Relaxed structures: Ag9In4 with Zn on 3 of 16 In sites

The cell and atoms relaxed within their starting symmetry. The learned potential PET-MAD chose the sites of any additives.

The crystal (Ag36In13Zn3), relaxed in r2SCAN:
{"group": "R3m", "cell": {"a": 13.951, "c": 17.006}, "sites": [["Ag", "3a", 0, 0, 0.1067], ["Ag", "3a", 0, 0, 0.3364], ["Ag", "3a", 0, 0, 0.8221], ["Ag", "9b", 0.0916, 0.5458, 0.5495], ["Ag", "9b", 0.0977, 0.1955, 0.722], ["Ag", "9b", 0.1025, 0.5512, 0.0515], ["Ag", "9b", 0.1064, 0.5532, 0.7239], ["Ag", "9b", 0.1105, 0.221, 0.5557], ["Ag", "9b", 0.1414, 0.0707, 0.9625], ["Ag", "9b", 0.2131, 0.4261, 0.279], ["Ag", "9b", 0.2142, 0.4284, 0.7868], ["Ag", "9b", 0.2186, 0.4372, 0.9786], ["Ag", "18c", 0.0402, 0.3477, 0.1512], ["In", "3a", 0, 0, 0.6228], ["In", "9b", 0.0916, 0.1832, 0.2207], ["In", "9b", 0.2169, 0.4339, 0.4693], ["In", "18c", 0.0322, 0.3441, 0.6521], ["Zn", "9b", 0.1419, 0.071, 0.4646]]}
